Relaxed structures from a DFT study of interstitial H near the interface of SiO2 on Si0.5Ge0.5(001) strained to Si

They can include metastable forms and reference structures, such as a clean host or a free molecule. Learned potentials proposed many of the starting structures, and made any amorphous part.

A periodic cell (Ge44H7O69Si89, charge +1), relaxed in r2SCAN:
209
Lattice="10.8886 0 0 0 10.8886 0 0.5626 0.159 30.5215" pbc="T T T"
O 2.847 8.154 0.13
O 8.36 2.656 0.25
Si 4.383 4.144 0.619
Si 1.677 7.077 0.582
Si 3.92 9.315 0.62
Si 1.3 1.235 0.706
Si 7.267 1.527 0.758
Si 9.422 3.776 0.841
Si 7.483 7.339 0.764
Si 9.121 9.091 0.75
Si 2.788 5.391 1.865
Ge 5.604 8.226 1.941
Ge 5.701 2.788 2.037
Si 8.291 5.486 2.003
Ge 0.124 8.22 1.962
Si 2.794 10.87 2
Si 8.265 10.813 2.118
Ge 0.091 2.633 2.173
Ge 4.189 6.761 3.306
Ge 4.202 1.381 3.355
Si 1.521 4.08 3.393
Ge 9.698 6.782 3.429
Si 1.474 9.544 3.428
Si 6.998 4.147 3.472
Si 6.864 9.547 3.485
Ge 9.606 1.261 3.558
Si 2.861 8.17 4.745
Si 2.875 2.76 4.785
Ge 5.539 5.428 4.831
Si 8.293 8.186 4.793
Si 8.305 2.758 4.858
Ge 0.159 5.391 4.853
Ge 0.131 10.803 4.927
Ge 5.516 10.894 4.87
Ge 1.537 1.377 6.221
Si 4.178 4.079 6.237
Ge 1.555 6.811 6.219
Ge 6.962 6.818 6.22
Si 4.142 9.507 6.221
Ge 6.946 1.388 6.253
Si 9.652 4.063 6.26
Si 9.597 9.48 6.273
Si 2.857 5.415 7.647
Si 8.289 5.408 7.622
Ge 5.568 8.211 7.632
Ge 11.024 8.166 7.645
Si 2.826 10.852 7.628
Si 8.277 10.86 7.647
Ge 0.152 2.737 7.664
Ge 5.567 2.771 7.662
Ge 4.159 1.359 9.025
Ge 9.634 6.768 9.041
Si 1.498 9.527 9.048
Ge 9.627 1.345 9.064
Si 1.536 4.073 9.061
Si 6.973 4.094 9.059
Ge 4.198 6.805 9.057
Si 6.938 9.543 9.06
Si 2.847 8.206 10.444
Si 8.289 8.172 10.414
Ge 5.541 10.894 10.447
Si 2.868 2.741 10.47
Si 8.3 2.755 10.466
Ge 5.598 5.42 10.474
Ge 11.02 5.376 10.455
Ge 11.012 10.84 10.482
Ge 1.534 6.775 11.833
Si 9.59 9.488 11.836
Si 4.161 9.569 11.849
Ge 1.53 1.351 11.882
Ge 6.912 1.405 11.867
Si 4.222 4.075 11.873
Si 9.649 4.064 11.888
Ge 7 6.808 11.887
Si 2.902 5.416 13.248
Ge 10.956 8.103 13.206
Ge 5.573 8.248 13.203
Si 8.207 10.821 13.19
Ge 11.027 2.726 13.294
Si 8.345 5.41 13.308
Si 2.855 10.87 13.322
Ge 5.583 2.805 13.371
Ge 9.542 1.267 14.573
Si 1.578 4.08 14.639
Ge 4.248 6.862 14.624
Si 1.45 9.42 14.557
Si 6.919 9.53 14.675
Ge 4.183 1.397 14.782
Si 7.016 4.162 14.78
Ge 9.656 6.772 14.777
Si 10.94 10.725 15.842
Si 2.785 8.15 15.995
Si 8.356 2.718 16.101
Ge 11.155 5.386 16.116
Ge 5.819 5.758 16.116
Si 8.285 8.242 16.088
Si 3.039 2.992 16.15
Ge 5.588 10.872 16.163
O 1.131 0.892 16.487
Si 10.157 3.602 17.306
Si 4.259 4.572 17.292
Si 7.313 1.088 17.431
Si 1.872 6.537 17.445
Si 3.949 9.607 17.369
Si 9.488 9.742 17.372
Si 0.883 1.973 17.666
O 2.374 2.625 17.666
Ge 6.945 7.211 17.786
O 3.12 5.579 17.952
O 8.448 10.918 17.954
H 3.056 10.576 18.063
O 5.109 3.765 18.466
H 9.857 3.973 18.702
O 10.057 8.941 18.684
O 1.162 7.159 18.776
Si 5.4 8.671 18.884
O 0.442 1.118 18.97
O 6.735 1.745 19.064
O 7.648 4.419 19.221
Si 6.375 3.449 19.377
O 9.62 6.41 19.471
Si 10.677 7.654 19.463
O 6.097 10.066 19.473
Si 8.044 5.999 19.607
O 4.915 7.807 20.174
Si 6.186 0.537 20.273
Si 11.15 1.272 20.564
O 4.832 1.161 20.872
O 5.946 3.463 20.912
O 9.601 1.42 21.027
O 0.98 2.645 20.954
O 11.041 8.155 20.958
O 7.716 6.175 21.195
O 0.83 10.787 21.219
O 7.249 0.476 21.441
O 3.391 3.243 21.556
Si 4.819 2.582 21.691
Si 4.609 7.781 21.761
O 1.545 5.054 21.92
Si 10.955 9.498 21.856
Si 8.743 0.478 22.026
Si 1.856 3.457 22.023
O 3.085 7.274 21.957
O 9.377 9.88 22
O 4.829 9.303 22.276
O 5.592 6.755 22.534
Si 7.066 6.114 22.691
Si 2.338 6.14 22.826
O 5.335 2.503 23.212
O 7.01 4.587 23.24
H 4.8 9.498 23.215
O 0.715 9.24 23.297
O 8.699 1.028 23.525
O 1.522 2.815 23.462
O 3.465 5.285 23.613
O 7.87 6.987 23.796
O 1.377 6.796 23.933
Si 6.226 3.498 24.154
H 1.838 3.233 24.272
Si 0.693 8.149 24.486
O 10.085 7.79 24.901
Si 8.091 1.202 25.009
O 7.204 2.558 25.022
O 5.269 4.298 25.174
Si 3.881 5.113 25.157
Si 8.629 7.218 25.215
O 7.195 10.778 25.385
O 1.474 8.751 25.742
O 2.678 4.223 25.785
O 4.041 6.561 25.84
O 9.339 1.402 26.012
O 8.723 5.797 26.002
O 7.922 8.338 26.157
O 5.416 8.832 26.164
Si 6.87 9.543 26.404
H 2.914 10.673 26.513
O 0.767 2.653 26.656
Si 4.551 7.66 26.919
Si 2.196 9.485 26.988
Si 10.162 2.211 27.144
Si 2.034 3.549 27.111
O 9.365 3.593 27.466
Si 8.987 5.176 27.481
O 3.27 8.399 27.58
O 3.16 2.62 27.793
O 5.312 4.174 27.91
O 6.899 10.171 27.899
O 5.452 6.855 28.005
O 1.637 4.742 28.111
O 1.094 9.942 28.08
O 5.409 1.468 28.247
O 10.213 6.021 28.154
O 7.63 5.355 28.334
O 10.345 1.171 28.377
Si 4.594 2.838 28.506
Si 6.045 5.462 28.595
Si 6.162 0.232 28.991
Si 0.588 5.526 29.054
Si 11.009 10.753 29.091
O 9.897 9.733 29.691
O 1.407 6.721 29.772
O 5.09 10.216 29.807
H 7.749 7.269 29.853
O 7.258 0.895 29.968
O 4.42 3.146 30.088
O 10.883 4.48 30.12
H 2.433 2.277 30.211
O 5.757 5.393 30.196
O 0.929 0.326 30.407

A periodic cell (Ge44H7O69Si89, net moment 1 μB), relaxed in r2SCAN:
209
Lattice="10.8886 0 0 0 10.8886 0 0.5626 0.159 30.5215" pbc="T T T"
O 2.861 8.153 0.147
O 8.375 2.662 0.26
Si 4.395 4.134 0.635
Si 1.691 7.077 0.599
Si 3.93 9.316 0.637
Si 1.314 1.237 0.711
Si 7.281 1.536 0.774
Si 9.443 3.777 0.847
Si 7.496 7.346 0.764
Si 9.136 9.099 0.752
Si 2.798 5.385 1.873
Ge 5.617 8.225 1.949
Si 8.306 5.492 2
Ge 0.135 8.225 1.97
Si 2.804 10.873 2.01
Ge 5.716 2.792 2.057
Si 8.277 10.815 2.126
Ge 0.102 2.627 2.182
Ge 4.201 6.758 3.31
Ge 4.212 1.383 3.366
Si 1.529 4.078 3.401
Ge 9.707 6.786 3.433
Si 1.484 9.548 3.437
Si 7.016 4.156 3.478
Si 6.875 9.548 3.491
Ge 9.617 1.26 3.567
Si 2.872 8.17 4.746
Si 2.884 2.761 4.795
Ge 5.552 5.43 4.837
Si 8.301 8.188 4.8
Si 8.317 2.761 4.86
Ge 0.167 5.392 4.856
Ge 0.141 10.804 4.937
Ge 5.527 10.893 4.876
Ge 1.545 1.379 6.23
Si 4.19 4.081 6.242
Ge 1.564 6.813 6.218
Ge 6.969 6.821 6.228
Si 4.149 9.505 6.223
Ge 6.958 1.392 6.252
Si 9.659 4.063 6.262
Si 9.606 9.481 6.278
Si 2.865 5.42 7.646
Si 8.296 5.405 7.624
Ge 0.144 8.166 7.646
Ge 5.572 8.21 7.637
Si 2.835 10.85 7.631
Si 8.284 10.863 7.648
Ge 0.155 2.74 7.67
Ge 5.58 2.771 7.662
Ge 4.176 1.355 9.019
Ge 9.644 6.764 9.035
Ge 9.629 1.347 9.069
Si 1.542 4.08 9.058
Si 6.979 4.094 9.063
Ge 4.199 6.806 9.063
Si 1.505 9.526 9.051
Si 6.943 9.547 9.056
Si 2.882 2.743 10.449
Si 8.294 8.168 10.396
Si 8.3 2.754 10.474
Ge 5.598 5.417 10.476
Ge 11.028 5.381 10.457
Si 2.85 8.208 10.454
Ge 11.019 10.842 10.48
Ge 5.547 10.891 10.452
Ge 1.535 6.78 11.846
Si 9.589 9.481 11.819
Ge 1.555 1.358 11.857
Ge 6.909 1.403 11.877
Si 4.216 4.07 11.869
Si 9.658 4.065 11.886
Ge 7.002 6.815 11.871
Si 4.164 9.571 11.859
Ge 10.953 8.117 13.209
Ge 5.581 8.247 13.201
Si 8.214 10.806 13.176
Ge 11.063 2.727 13.268
Si 2.904 5.412 13.254
Si 8.336 5.415 13.288
Si 2.859 10.889 13.325
Ge 5.556 2.793 13.376
Ge 9.598 1.248 14.507
Ge 4.263 6.85 14.622
Si 1.45 9.444 14.555
Si 1.586 4.077 14.654
Si 7.015 4.147 14.744
Si 6.908 9.541 14.674
Ge 4.167 1.394 14.827
Ge 9.638 6.779 14.76
Si 10.93 10.721 15.864
Si 8.366 2.657 15.97
Si 2.794 8.165 15.962
Ge 11.123 5.385 16.093
Ge 5.812 5.711 16.117
Si 8.264 8.238 16.077
Si 3.017 2.995 16.218
Ge 5.609 10.884 16.184
O 1.079 0.884 16.575
Si 10.075 3.606 17.246
Si 7.309 1.162 17.427
Si 4.23 4.601 17.354
Si 1.827 6.579 17.392
Si 3.967 9.592 17.359
Si 9.435 9.752 17.371
Si 0.801 2.002 17.717
O 2.295 2.655 17.71
Ge 6.947 7.18 17.767
O 3.067 5.634 17.909
O 8.408 10.927 17.919
H 3.054 10.541 18.057
O 5.016 3.968 18.633
H 9.656 3.995 18.604
O 6.808 2.003 18.735
O 1.116 7.209 18.715
O 9.997 8.959 18.696
Si 5.341 8.546 18.881
O 11.215 1.208 19.045
Si 6.327 3.407 19.384
O 7.554 4.477 19.406
Si 10.642 7.667 19.445
O 9.603 6.41 19.465
Si 8.018 6.029 19.644
O 5.935 9.855 19.704
O 4.788 7.516 20.044
Si 10.931 1.244 20.633
O 5.862 3.132 20.891
O 11.051 8.135 20.939
O 9.342 1.198 21.003
O 0.686 2.613 21.168
O 7.743 6.328 21.231
Si 5.633 10.434 21.192
O 4.646 0.818 21.251
O 0.703 10.78 21.25
O 3.271 3.003 21.517
Si 4.578 7.685 21.647
Si 4.724 2.363 21.734
O 7.035 10.926 21.803
O 1.591 4.984 21.911
Si 10.928 9.441 21.884
O 3.056 7.275 21.997
O 4.907 9.234 22.018
Si 8.59 0.26 22.104
Si 1.79 3.365 22.067
O 9.342 9.714 22.112
O 5.552 6.728 22.505
Si 7.036 6.116 22.679
Si 2.342 6.087 22.828
O 6.981 4.555 23.125
O 5.221 2.521 23.271
O 0.767 9.173 23.291
O 8.725 0.941 23.555
O 1.532 2.838 23.57
O 3.487 5.257 23.619
H 6.679 9.13 23.741
O 1.357 6.709 23.94
O 7.782 6.926 23.867
Si 6.214 3.503 24.1
H 1.982 3.249 24.315
Si 0.685 8.078 24.471
O 10.052 7.753 24.825
O 7.229 2.578 24.948
Si 8.107 1.219 25.012
O 5.352 4.364 25.168
Si 3.934 5.126 25.157
Si 8.608 7.21 25.228
O 7.201 10.836 25.486
O 2.761 4.214 25.819
O 4.059 6.579 25.837
O 1.415 8.646 25.776
O 9.355 1.457 26.01
O 8.736 5.807 26.044
O 7.951 8.357 26.178
O 5.436 8.846 26.235
Si 6.89 9.555 26.441
H 2.864 10.616 26.424
O 0.79 2.682 26.673
Si 4.558 7.664 26.933
Si 2.17 9.441 26.962
Si 2.066 3.563 27.124
Si 10.184 2.235 27.15
O 9.389 3.608 27.509
Si 8.996 5.186 27.516
O 3.262 8.39 27.584
O 3.161 2.617 27.838
O 5.326 4.158 27.927
O 5.439 6.84 28.026
O 6.934 10.148 27.957
O 1.658 4.769 28.109
O 1.096 9.936 28.07
O 10.217 6.034 28.199
O 5.421 1.453 28.252
O 10.364 1.178 28.373
O 7.635 5.356 28.366
Si 4.609 2.823 28.523
Si 6.047 5.454 28.61
Si 6.177 0.227 29.01
Si 0.607 5.53 29.068
Si 11.027 10.758 29.082
O 9.912 9.747 29.697
O 1.42 6.725 29.791
O 5.097 10.225 29.83
H 7.755 7.281 29.855
O 7.26 0.909 29.99
O 4.453 3.123 30.11
O 10.923 4.468 30.132
H 2.45 2.297 30.234
O 5.76 5.388 30.212
O 0.959 0.329 30.392

A periodic cell (Ge44H7O69Si89, net moment 1 μB), relaxed in r2SCAN:
209
Lattice="10.8886 0 0 0 10.8886 0 0.5626 0.159 30.5215" pbc="T T T"
O 2.845 8.149 0.127
O 8.36 2.65 0.251
Si 4.382 4.139 0.633
Si 1.676 7.073 0.592
Si 3.917 9.308 0.628
Si 1.301 1.233 0.718
Si 7.266 1.524 0.768
Si 7.481 7.337 0.773
Si 9.119 9.087 0.76
Si 9.42 3.77 0.851
Si 2.785 5.386 1.872
Ge 5.601 8.222 1.95
Ge 5.701 2.783 2.048
Si 8.289 5.481 2.007
Ge 0.123 8.216 1.97
Si 2.793 10.864 2.006
Si 8.263 10.807 2.126
Ge 0.087 2.627 2.183
Ge 4.186 6.756 3.317
Ge 4.199 1.375 3.365
Si 1.519 4.075 3.401
Ge 9.694 6.778 3.437
Si 1.474 9.54 3.437
Si 6.999 4.144 3.481
Si 6.862 9.543 3.493
Ge 9.601 1.257 3.57
Si 2.872 2.756 4.793
Ge 5.539 5.422 4.84
Si 2.858 8.166 4.755
Si 8.289 8.183 4.8
Si 8.302 2.756 4.869
Ge 0.157 5.385 4.862
Ge 0.131 10.797 4.936
Ge 5.515 10.887 4.879
Ge 1.537 1.372 6.232
Si 4.176 4.072 6.244
Ge 1.554 6.804 6.229
Ge 6.963 6.813 6.23
Si 4.139 9.499 6.23
Ge 6.945 1.383 6.262
Si 9.65 4.056 6.271
Si 9.595 9.474 6.279
Si 2.854 5.406 7.65
Si 8.287 5.401 7.626
Ge 5.567 8.206 7.64
Si 2.826 10.843 7.635
Si 8.275 10.852 7.649
Ge 0.151 2.734 7.673
Ge 5.565 2.768 7.668
Ge 11.022 8.164 7.65
Ge 4.157 1.352 9.033
Ge 9.629 6.764 9.047
Ge 9.62 1.338 9.071
Si 1.539 4.068 9.069
Si 6.976 4.088 9.064
Ge 4.191 6.797 9.065
Si 1.5 9.521 9.055
Si 6.941 9.539 9.065
Si 2.846 8.204 10.448
Si 8.289 8.172 10.418
Ge 5.544 10.883 10.448
Si 2.869 2.739 10.477
Si 8.299 2.753 10.47
Ge 5.599 5.41 10.477
Ge 11.023 5.372 10.459
Ge 11.012 10.831 10.486
Ge 1.54 6.768 11.839
Si 9.59 9.48 11.845
Si 4.155 9.566 11.846
Ge 1.535 1.342 11.883
Ge 6.917 1.397 11.87
Si 4.223 4.067 11.877
Si 9.647 4.061 11.888
Ge 7.004 6.8 11.887
Si 2.905 5.406 13.245
Ge 10.96 8.1 13.209
Ge 5.575 8.25 13.197
Si 8.21 10.812 13.191
Ge 11.032 2.729 13.286
Si 8.344 5.403 13.304
Si 2.856 10.86 13.319
Ge 5.587 2.804 13.375
Ge 9.546 1.263 14.57
Si 1.584 4.077 14.638
Ge 4.246 6.861 14.622
Si 1.456 9.417 14.559
Si 6.92 9.529 14.677
Ge 4.175 1.397 14.784
Si 7.022 4.163 14.785
Ge 9.651 6.768 14.779
Si 10.938 10.716 15.837
Si 2.789 8.152 15.993
Si 8.364 2.718 16.094
Si 3.043 2.998 16.148
Ge 11.161 5.386 16.111
Ge 5.823 5.759 16.111
Si 8.287 8.246 16.085
Ge 5.591 10.874 16.156
O 1.129 0.879 16.491
Si 10.164 3.6 17.299
Si 4.26 4.58 17.288
Si 7.326 1.081 17.41
Si 1.878 6.537 17.44
Si 3.955 9.608 17.365
Si 9.485 9.744 17.369
Si 0.887 1.97 17.659
O 2.38 2.617 17.666
Ge 6.948 7.207 17.781
O 3.126 5.586 17.966
O 8.452 10.918 17.975
H 3.071 10.57 18.083
O 5.106 3.775 18.472
H 9.864 3.965 18.697
O 10.054 8.941 18.689
O 1.163 7.158 18.775
Si 5.406 8.669 18.877
O 0.455 1.122 18.976
O 6.734 1.748 19.066
O 7.653 4.415 19.231
Si 6.376 3.449 19.372
O 9.622 6.406 19.476
Si 10.677 7.652 19.455
O 6.099 10.061 19.483
Si 8.044 6 19.601
O 4.918 7.812 20.178
Si 6.189 0.544 20.26
Si 11.15 1.269 20.563
O 4.833 1.159 20.871
O 5.946 3.465 20.911
O 9.6 1.415 21.026
O 0.975 2.637 20.978
O 11.041 8.148 20.956
O 7.722 6.175 21.198
O 0.825 10.783 21.224
O 7.243 0.482 21.442
O 3.391 3.241 21.562
Si 4.822 2.581 21.685
Si 4.612 7.777 21.76
Si 10.948 9.492 21.849
O 1.543 5.047 21.933
Si 8.738 0.473 22.018
Si 1.858 3.45 22.034
O 3.087 7.265 21.957
O 9.369 9.873 21.994
O 4.821 9.293 22.298
O 5.592 6.75 22.537
Si 7.069 6.112 22.687
Si 2.34 6.136 22.828
O 5.335 2.502 23.21
O 7.014 4.586 23.243
H 4.804 9.467 23.242
O 0.701 9.236 23.297
O 8.7 1.017 23.522
O 1.537 2.814 23.48
O 3.467 5.282 23.619
O 7.868 6.984 23.8
O 1.382 6.796 23.936
Si 6.228 3.494 24.15
H 1.859 3.237 24.284
Si 0.691 8.147 24.485
O 10.087 7.779 24.907
Si 8.094 1.198 25.005
O 7.206 2.553 25.017
O 5.271 4.291 25.175
Si 3.885 5.108 25.161
Si 8.627 7.214 25.218
O 7.197 10.776 25.388
O 1.473 8.754 25.738
O 2.681 4.221 25.793
O 4.047 6.557 25.843
O 9.343 1.402 26.006
O 8.719 5.794 26.006
O 7.924 8.337 26.159
O 5.418 8.829 26.17
Si 6.872 9.543 26.41
H 2.915 10.669 26.516
O 0.768 2.652 26.661
Si 4.553 7.656 26.924
Si 2.194 9.482 26.99
Si 10.161 2.207 27.145
Si 2.034 3.548 27.119
O 9.362 3.588 27.463
Si 8.986 5.172 27.486
O 3.267 8.393 27.577
O 3.16 2.617 27.799
O 5.311 4.171 27.912
O 6.899 10.171 27.903
O 5.452 6.851 28.009
O 1.636 4.741 28.115
O 1.089 9.938 28.078
O 5.407 1.463 28.25
O 10.214 6.015 28.155
O 7.628 5.349 28.336
O 10.341 1.163 28.372
Si 4.594 2.835 28.514
Si 6.044 5.457 28.604
Si 6.16 0.229 29
Si 0.585 5.522 29.064
Si 11.008 10.75 29.096
O 9.898 9.73 29.695
O 1.404 6.718 29.777
O 5.089 10.209 29.809
H 7.746 7.272 29.861
O 7.256 0.895 29.971
O 4.423 3.143 30.093
O 10.877 4.471 30.119
H 2.435 2.279 30.225
O 5.755 5.388 30.201
O 0.935 0.33 30.399

A periodic cell (Ge44H7O69Si89, net moment 1 μB), relaxed in r2SCAN:
209
Lattice="10.8886 0 0 0 10.8886 0 0.5626 0.159 30.5215" pbc="T T T"
O 8.366 2.627 0.241
O 2.864 8.138 0.179
Si 1.696 7.063 0.603
Si 3.952 9.307 0.592
Si 1.303 1.219 0.665
Si 7.279 1.468 0.692
Si 4.442 4.086 0.653
Si 7.493 7.327 0.745
Si 9.125 9.086 0.743
Si 9.445 3.749 0.783
Si 2.829 5.369 1.873
Ge 5.623 8.214 1.939
Si 8.312 5.466 1.966
Ge 0.134 8.218 1.972
Si 2.805 10.859 1.975
Ge 0.111 2.622 2.15
Ge 5.74 2.719 2.058
Si 8.281 10.801 2.126
Ge 4.213 6.753 3.299
Ge 4.207 1.353 3.352
Si 1.536 4.066 3.376
Si 7.028 4.124 3.444
Ge 9.703 6.767 3.41
Si 1.494 9.543 3.412
Ge 9.626 1.263 3.537
Si 6.875 9.534 3.479
Si 2.879 8.164 4.745
Si 2.885 2.747 4.786
Ge 0.173 5.382 4.841
Ge 5.568 5.415 4.819
Si 8.305 8.172 4.794
Si 8.328 2.753 4.86
Ge 0.148 10.8 4.922
Ge 5.525 10.876 4.873
Ge 1.546 1.37 6.219
Ge 6.959 1.381 6.236
Si 4.196 4.075 6.219
Ge 1.565 6.804 6.203
Ge 6.973 6.806 6.217
Si 4.154 9.497 6.221
Si 9.67 4.06 6.252
Si 9.611 9.477 6.259
Si 2.873 5.415 7.64
Si 8.306 5.402 7.625
Ge 0.151 8.163 7.64
Ge 5.575 8.198 7.638
Si 2.841 10.846 7.635
Si 8.289 10.859 7.644
Ge 0.161 2.734 7.671
Ge 5.585 2.767 7.655
Ge 4.179 1.359 9.013
Si 1.548 4.079 9.05
Ge 9.648 6.768 9.03
Si 1.507 9.525 9.045
Si 6.946 9.543 9.048
Ge 9.63 1.346 9.063
Si 6.982 4.093 9.054
Ge 4.2 6.803 9.06
Si 8.297 8.171 10.401
Si 2.887 2.746 10.453
Si 8.302 2.756 10.477
Ge 5.604 5.418 10.478
Ge 11.036 5.387 10.457
Si 2.851 8.208 10.458
Ge 11.023 10.844 10.482
Ge 5.553 10.894 10.451
Ge 1.536 6.786 11.85
Si 9.591 9.486 11.819
Ge 1.558 1.362 11.855
Ge 6.909 1.411 11.877
Si 4.22 4.075 11.87
Si 9.66 4.074 11.882
Ge 7.003 6.821 11.872
Si 4.166 9.577 11.855
Ge 10.953 8.124 13.218
Ge 5.582 8.255 13.207
Si 8.216 10.815 13.178
Ge 11.066 2.736 13.27
Si 2.91 5.421 13.259
Si 8.341 5.425 13.294
Si 2.864 10.897 13.328
Ge 5.56 2.803 13.384
Ge 9.597 1.261 14.505
Ge 4.265 6.858 14.626
Si 1.454 9.456 14.556
Si 1.587 4.089 14.654
Si 6.909 9.557 14.675
Ge 4.17 1.403 14.829
Si 7.016 4.164 14.751
Ge 9.635 6.792 14.769
Si 10.934 10.74 15.866
Si 8.372 2.672 15.973
Si 2.8 8.179 15.964
Ge 11.126 5.397 16.099
Ge 5.819 5.736 16.128
Si 8.258 8.256 16.083
Si 3.024 3.013 16.218
Ge 5.61 10.896 16.192
O 1.079 0.912 16.563
Si 10.079 3.619 17.252
Si 7.311 1.183 17.435
Si 4.239 4.616 17.361
Si 1.831 6.595 17.397
Si 3.964 9.61 17.366
Si 9.439 9.77 17.372
Si 0.809 2.017 17.725
O 2.303 2.672 17.702
Ge 6.936 7.22 17.779
O 3.07 5.648 17.9
O 8.411 10.945 17.909
H 3.034 10.572 18.02
O 5.022 3.981 18.631
H 9.651 4.015 18.603
O 6.817 2.034 18.729
O 1.121 7.232 18.708
O 10.008 8.976 18.682
Si 5.324 8.585 18.917
O 11.231 1.227 19.047
Si 6.338 3.434 19.394
O 7.558 4.512 19.38
O 9.608 6.431 19.431
Si 10.647 7.688 19.448
Si 8.023 6.061 19.635
O 5.909 9.906 19.708
O 4.769 7.554 20.064
Si 10.96 1.267 20.648
O 5.889 3.166 20.897
O 11.049 8.157 20.933
O 9.371 1.228 20.997
O 0.746 2.63 21.162
O 7.734 6.401 21.194
Si 5.642 10.473 21.221
O 0.729 10.792 21.237
O 4.669 0.869 21.285
O 3.318 3.059 21.562
Si 4.574 7.73 21.681
Si 4.767 2.409 21.781
O 7.064 10.946 21.779
Si 10.939 9.466 21.889
O 1.611 5.007 21.954
O 3.056 7.303 22.027
O 4.9 9.28 22.025
Si 8.608 0.3 22.115
Si 1.823 3.389 22.099
O 9.359 9.752 22.106
O 5.571 6.788 22.514
Si 7.064 6.194 22.673
Si 2.347 6.119 22.878
O 6.995 4.63 23.076
O 5.296 2.573 23.3
O 0.784 9.189 23.282
O 8.737 1.005 23.537
O 1.55 2.834 23.585
O 3.503 5.311 23.67
O 7.865 6.983 23.817
O 1.342 6.739 23.968
Si 6.289 3.588 24.105
H 2.009 3.212 24.344
Si 0.689 8.125 24.494
H 6.402 9.358 24.645
O 7.375 2.747 24.926
O 10.063 7.839 24.885
Si 8.195 1.344 25.027
O 5.413 4.436 25.173
Si 3.964 5.135 25.201
Si 8.604 7.266 25.238
O 7.333 0.209 25.7
O 1.471 8.727 25.749
O 2.829 4.143 25.822
O 9.544 1.618 25.881
O 8.787 5.818 25.996
O 4.005 6.524 25.985
Si 6.74 9.545 26.101
O 7.877 8.307 26.211
O 5.247 8.832 26.509
H 2.959 10.557 26.654
O 0.843 2.722 26.771
Si 2.155 9.399 27.045
Si 4.445 7.617 27.111
Si 10.215 2.295 27.151
Si 2.129 3.588 27.162
O 9.398 3.65 27.542
Si 9.006 5.228 27.478
O 3.068 8.237 27.741
O 6.883 10.079 27.81
O 3.186 2.635 27.912
O 5.402 4.104 27.981
O 1.731 4.837 28.109
O 1.001 9.921 28.068
O 10.234 6.059 28.191
O 5.293 6.765 28.222
O 5.425 1.416 28.274
O 7.646 5.435 28.331
O 10.306 1.202 28.366
Si 4.652 2.784 28.556
Si 6.072 5.428 28.653
Si 6.216 11.013 28.882
Si 0.618 5.535 29.039
Si 10.959 10.776 29.056
O 9.857 9.769 29.712
O 1.38 6.715 29.846
H 7.752 7.28 29.837
O 5.124 10.182 29.804
O 7.28 0.81 29.943
O 10.934 4.431 30.08
H 2.45 2.28 30.2
O 4.468 3.087 30.152
O 5.894 5.293 30.282
O 0.908 0.336 30.378
